Relaxed structures: GaAs/AlP on GaP0.75Sb0.25(001)

Each layer is strained to the substrate's lattice, and an alloy is one quasirandom cell.

Bulk AlP, strained in its (001) plane (AlP), relaxed in r2SCAN+rVV10:
{"group": "I-4m2", "cell": {"a": 3.963, "c": 5.317}, "sites": [["Al", "2d", 0, 0.5, 0.75], ["P", "2b", 0, 0, 0.5]]}

A superlattice of the two layers (6 Al, 6 As, 6 Ga and 6 P atoms), relaxed in r2SCAN:
24
Lattice="3.9626 0 0 0 3.9626 0 0 0 33.0181" pbc="T T T"
Ga 0 0 0.708
As 1.981 0 2.133
Ga 1.981 1.981 3.554
As 0 1.981 4.977
Ga 0 0 6.401
As 1.981 0 7.824
Ga 1.981 1.981 9.247
As 0 1.981 10.671
Ga 0 0 12.095
As 1.981 0 13.517
Ga 1.981 1.981 14.941
As 0 1.981 16.367
Al 0 0 17.79
P 1.981 0 19.12
Al 1.981 1.981 20.45
P 0 1.981 21.777
Al 0 0 23.106
P 1.981 0 24.434
Al 1.981 1.981 25.763
P 0 1.981 27.091
Al 0 0 28.42
P 1.981 0 29.748
Al 1.981 1.981 31.073
P 0 1.981 32.396
